Relaxed structures: Im-3m W(100) on P42/mnm CoGa3(100)

4 cells of W(100) on 1 of CoGa3(100), with [010] along [010]; the film is strained by +0.6% and −2.5% in the plane and +0.8% along its normal. The learned potential PET-MAD placed the film on the substrate, for up to three pairs of terminations. DFT then relaxed up to 6 Å on each side of the interface, with the rest of the substrate held and the rest of the film rigid, and the same atoms of each slab alone.

The interface (8 Co, 24 Ga and 32 W atoms), relaxed in r2SCAN+rVV10:
64
Lattice="6.1609 0 0 0 6.3547 0 0 0 38.4" pbc="T T F"
Ga 0.929 1.575 7.375
Ga 0.928 4.783 7.375
Co 5.425 0.004 7.476
Ga 3.896 1.667 8.129
Ga 3.894 4.695 8.13
Co 2.094 3.179 8.586
Ga 6.078 3.181 9.474
Ga 6.082 0 9.565
Ga 2.181 1.614 10.406
Ga 2.185 4.742 10.406
Co 4.008 3.176 10.457
Co 0.966 0 11.634
Ga 5.197 1.536 11.628
Ga 5.197 4.819 11.625
Ga 3.08 0 12.57
Ga 3.08 3.177 12.57
Ga 0.913 1.549 13.525
Ga 0.912 4.805 13.523
Co 5.208 0 13.555
Ga 4.226 1.815 14.695
Co 2.145 3.178 14.666
Ga 4.225 4.542 14.696
Ga 5.96 0.001 15.787
Ga 0.097 3.179 15.901
Ga 2.225 1.472 16.226
Ga 2.224 4.884 16.227
Co 4.102 3.179 16.85
Co 1.155 0.002 17.665
Ga 5.772 1.706 18.323
Ga 5.771 4.654 18.321
Ga 2.974 1.559 18.598
Ga 2.974 4.801 18.598
W 4.438 3.18 20.05
W 1.293 0.003 20.075
W 4.499 0.003 20.141
W 1.311 3.18 20.091
W 2.888 1.591 21.579
W 5.979 1.602 21.633
W 2.888 4.771 21.579
W 5.979 4.759 21.633
W 1.36 0.004 23.231
W 4.433 0.004 23.232
W 1.355 3.181 23.23
W 4.429 3.181 23.229
W 2.897 1.593 24.779
W 5.976 1.593 24.788
W 2.897 4.77 24.779
W 5.976 4.77 24.788
W 1.356 0.004 26.398
W 4.436 0.004 26.398
W 1.356 3.181 26.398
W 4.436 3.181 26.398
W 2.897 1.593 27.957
W 5.977 1.593 27.957
W 2.897 4.77 27.957
W 5.977 4.77 27.957
W 1.358 0.004 29.611
W 4.439 0.004 29.611
W 1.358 3.182 29.611
W 4.439 3.182 29.611
W 2.904 1.592 31.032
W 5.984 1.592 31.032
W 2.904 4.769 31.032
W 5.984 4.769 31.032

The slab of P42/mnm CoGa3(100) alone (8 Co and 24 Ga atoms), relaxed in r2SCAN+rVV10:
32
Lattice="6.1609 0 0 0 6.3547 0 0 0 25.6" pbc="T T F"
Ga 0.929 1.575 7.004
Ga 0.928 4.783 7.003
Co 5.425 0.004 7.105
Ga 3.896 1.667 7.757
Ga 3.894 4.695 7.759
Co 2.094 3.179 8.215
Ga 6.078 3.181 9.103
Ga 6.082 0 9.194
Ga 2.181 1.614 10.035
Ga 2.185 4.742 10.035
Co 4.008 3.176 10.086
Co 0.966 0 11.263
Ga 5.197 1.536 11.256
Ga 5.197 4.819 11.253
Ga 3.08 0 12.199
Ga 3.08 3.177 12.199
Ga 0.945 1.567 13.124
Ga 0.949 4.79 13.133
Co 5.205 6.346 13.159
Ga 4.088 1.683 14.35
Co 2.174 3.171 14.345
Ga 4.019 4.725 14.392
Ga 0.088 -0.001 15.229
Ga 0.058 3.204 15.302
Ga 2.142 1.693 16.272
Co 4.106 3.184 16.272
Ga 2.254 4.682 16.509
Co 0.893 0.01 17.323
Ga 5.147 1.351 17.482
Ga 5.398 4.778 17.5
Ga 2.72 0.596 18.628
Ga 3.328 3.185 18.726

The strained slab of Im-3m W(100) alone (32 W atoms), relaxed in r2SCAN+rVV10:
32
Lattice="6.1609 0 0 0 6.3547 0 0 0 24" pbc="T T F"
W 1.576 0.211 6.542
W 1.273 2.976 6.542
W 4.657 3.388 6.542
W 4.353 6.154 6.542
W 2.99 1.617 8.044
W 6.02 1.571 8.044
W 2.939 4.748 8.044
W 6.07 4.794 8.044
W 1.431 0.016 9.646
W 1.418 3.171 9.646
W 4.511 3.193 9.646
W 4.498 6.349 9.646
W 2.964 1.593 11.225
W 6.045 1.594 11.225
W 2.965 4.772 11.225
W 6.044 4.771 11.225
W 1.424 0.005 12.829
W 4.505 0.005 12.829
W 1.424 3.182 12.829
W 4.505 3.182 12.829
W 2.965 1.594 14.388
W 6.045 1.594 14.388
W 2.965 4.771 14.388
W 6.045 4.771 14.388
W 1.427 0.006 16.042
W 4.507 0.006 16.042
W 1.427 3.183 16.042
W 4.507 3.183 16.042
W 2.972 1.593 17.464
W 6.052 1.593 17.464
W 2.972 4.77 17.464
W 6.052 4.77 17.464

The interface (8 Co, 24 Ga and 32 W atoms), relaxed in r2SCAN+rVV10:
64
Lattice="6.1609 0 0 0 6.3547 0 0 0 38.4" pbc="T T F"
Ga 3.028 3.172 7.112
Ga 3.258 0.029 7.288
Ga 0.927 1.476 8.264
Ga 0.918 4.862 8.258
Co 5.282 6.353 8.447
Ga 4.003 1.695 9.392
Ga 3.999 4.654 9.376
Co 2.089 3.175 9.527
Ga 6.128 3.181 10.436
Ga 6.136 6.352 10.513
Ga 2.131 1.645 11.389
Co 4.021 3.177 11.421
Ga 2.136 4.711 11.385
Co 0.956 0 12.593
Ga 5.228 1.55 12.616
Ga 5.228 4.804 12.616
Ga 3.08 0 13.549
Ga 3.08 3.177 13.549
Co 5.218 0.001 14.47
Ga 0.971 1.634 14.458
Ga 0.971 4.721 14.457
Ga 4.123 1.655 15.728
Ga 4.122 4.702 15.727
Co 2.279 3.178 15.754
Ga 0.152 6.353 16.459
Ga 0.265 3.176 16.892
Co 4.268 3.181 17.555
Ga 2.358 1.838 18.045
Ga 2.357 4.523 18.044
Co 1.095 0.004 18.458
Ga 4.96 1.393 18.822
Ga 4.96 4.97 18.822
W 0.376 3.182 20.148
W 3.056 0.004 20.196
W 3.302 3.182 20.275
W 0.171 0.004 20.502
W 4.79 1.617 21.834
W 4.79 4.747 21.834
W 1.737 1.612 21.899
W 1.737 4.752 21.899
W 0.183 0.005 23.498
W 3.269 0.005 23.468
W 0.186 3.182 23.463
W 3.28 3.182 23.469
W 1.724 1.594 25.044
W 4.804 1.594 25.039
W 1.724 4.77 25.044
W 4.804 4.77 25.039
W 0.185 0.005 26.648
W 3.265 0.005 26.648
W 0.185 3.182 26.648
W 3.265 3.182 26.648
W 1.726 1.593 28.207
W 4.806 1.593 28.207
W 1.726 4.771 28.207
W 4.806 4.771 28.207
W 0.188 0.005 29.862
W 3.268 0.005 29.862
W 0.188 3.183 29.862
W 3.268 3.183 29.862
W 1.733 1.593 31.283
W 4.813 1.593 31.283
W 1.733 4.77 31.283
W 4.813 4.77 31.283

The slab of P42/mnm CoGa3(100) alone (8 Co and 24 Ga atoms), relaxed in r2SCAN+rVV10:
32
Lattice="6.1609 0 0 0 6.3547 0 0 0 25.6" pbc="T T F"
Ga 3.028 3.172 6.981
Ga 3.258 0.029 7.158
Ga 0.927 1.476 8.134
Ga 0.918 4.862 8.127
Co 5.282 6.353 8.316
Ga 3.999 4.654 9.245
Ga 4.003 1.695 9.262
Co 2.089 3.175 9.396
Ga 6.128 3.181 10.306
Ga 6.136 6.352 10.382
Ga 2.131 1.645 11.258
Co 4.021 3.177 11.29
Ga 2.136 4.711 11.254
Co 0.956 0 12.462
Ga 5.228 1.55 12.485
Ga 5.228 4.804 12.485
Ga 3.08 0 13.418
Ga 3.08 3.177 13.418
Ga 0.974 1.576 14.339
Ga 0.974 4.777 14.337
Co 5.209 0 14.371
Ga 4.035 1.636 15.583
Co 2.195 3.177 15.582
Ga 4.033 4.72 15.583
Ga 0.211 6.353 16.382
Ga 0.099 3.179 16.49
Co 4.111 3.178 17.433
Ga 2.277 1.687 17.82
Ga 2.279 4.669 17.823
Co 0.794 0.001 18.517
Ga 5.287 1.573 18.599
Ga 5.288 4.782 18.6

The interface (8 Co, 24 Ga and 32 W atoms), relaxed in r2SCAN+rVV10:
64
Lattice="6.1609 0 0 0 6.3547 0 0 0 38.4" pbc="T T F"
Ga 3.22 0.008 7.072
Ga 0.973 1.493 7.989
Ga 0.966 4.848 7.987
Co 5.306 6.353 8.118
Ga 3.977 1.74 8.975
Ga 3.974 4.611 8.969
Co 2.08 3.175 9.249
Ga 6.116 3.18 10.128
Ga 6.099 6.354 10.206
Ga 2.146 1.627 11.075
Co 4.02 3.177 11.096
Ga 2.151 4.729 11.071
Co 0.959 0 12.293
Ga 5.2 1.537 12.285
Ga 5.198 4.819 12.282
Ga 3.08 0 13.221
Ga 3.08 3.177 13.221
Co 5.164 0.001 14.199
Ga 0.894 1.565 14.176
Ga 0.914 4.814 14.191
Co 2.153 3.187 15.292
Ga 4.303 1.891 15.355
Ga 3.805 4.858 15.589
Ga 6.067 6.198 16.32
Ga 0.177 3.372 16.594
Ga 2.172 1.348 16.668
Co 4.084 3.217 17.345
Co 1.098 0.082 18.253
Ga 2.653 4.802 18.542
Ga 5.407 4.986 18.788
Ga 5.464 1.904 18.855
Ga 2.426 2.001 19.053
W 3.912 0.301 20.509
W 0.793 0.353 20.543
W 3.96 3.534 20.468
W 0.841 3.594 20.53
W 2.368 1.95 22.012
W 5.444 1.96 22.016
W 2.372 5.125 22.041
W 5.443 5.132 22.05
W 3.903 0.363 23.648
W 0.829 3.542 23.65
W 3.909 3.533 23.641
W 0.825 0.371 23.655
W 2.362 1.958 25.202
W 5.441 1.957 25.203
W 2.361 5.134 25.206
W 5.44 5.133 25.207
W 0.821 0.367 26.817
W 3.901 0.367 26.817
W 0.821 3.545 26.817
W 3.901 3.545 26.817
W 2.361 1.956 28.376
W 5.442 1.956 28.376
W 2.361 5.134 28.376
W 5.442 5.134 28.376
W 0.823 0.368 30.03
W 3.904 0.368 30.03
W 0.823 3.546 30.03
W 3.904 3.546 30.03
W 2.368 1.955 31.451
W 5.449 1.955 31.451
W 2.368 5.133 31.451
W 5.449 5.133 31.451

The slab of P42/mnm CoGa3(100) alone (8 Co and 24 Ga atoms), relaxed in r2SCAN+rVV10:
32
Lattice="6.1609 0 0 0 6.3547 0 0 0 25.6" pbc="T T F"
Ga 3.22 0.008 6.649
Ga 0.973 1.493 7.567
Ga 0.966 4.848 7.564
Co 5.306 6.353 7.696
Ga 3.974 4.611 8.546
Ga 3.977 1.74 8.552
Co 2.08 3.175 8.826
Ga 6.116 3.18 9.706
Ga 6.099 6.354 9.783
Ga 2.151 4.729 10.648
Ga 2.146 1.627 10.652
Co 4.02 3.177 10.673
Co 0.959 0 11.87
Ga 5.2 1.537 11.862
Ga 5.198 4.819 11.859
Ga 3.08 0 12.798
Ga 3.08 3.177 12.798
Ga 0.947 1.583 13.725
Ga 0.947 4.771 13.724
Co 5.203 6.354 13.764
Ga 4.046 1.64 14.98
Co 2.184 3.177 14.957
Ga 4.047 4.713 14.98
Ga 0.178 -0.001 15.797
Ga 0.1 3.176 15.938
Co 4.143 3.177 16.813
Ga 2.245 1.764 17.12
Ga 2.244 4.591 17.117
Co 0.92 0 17.884
Ga 5.256 1.465 18.016
Ga 5.256 4.889 18.016
Ga 2.94 6.351 19.013
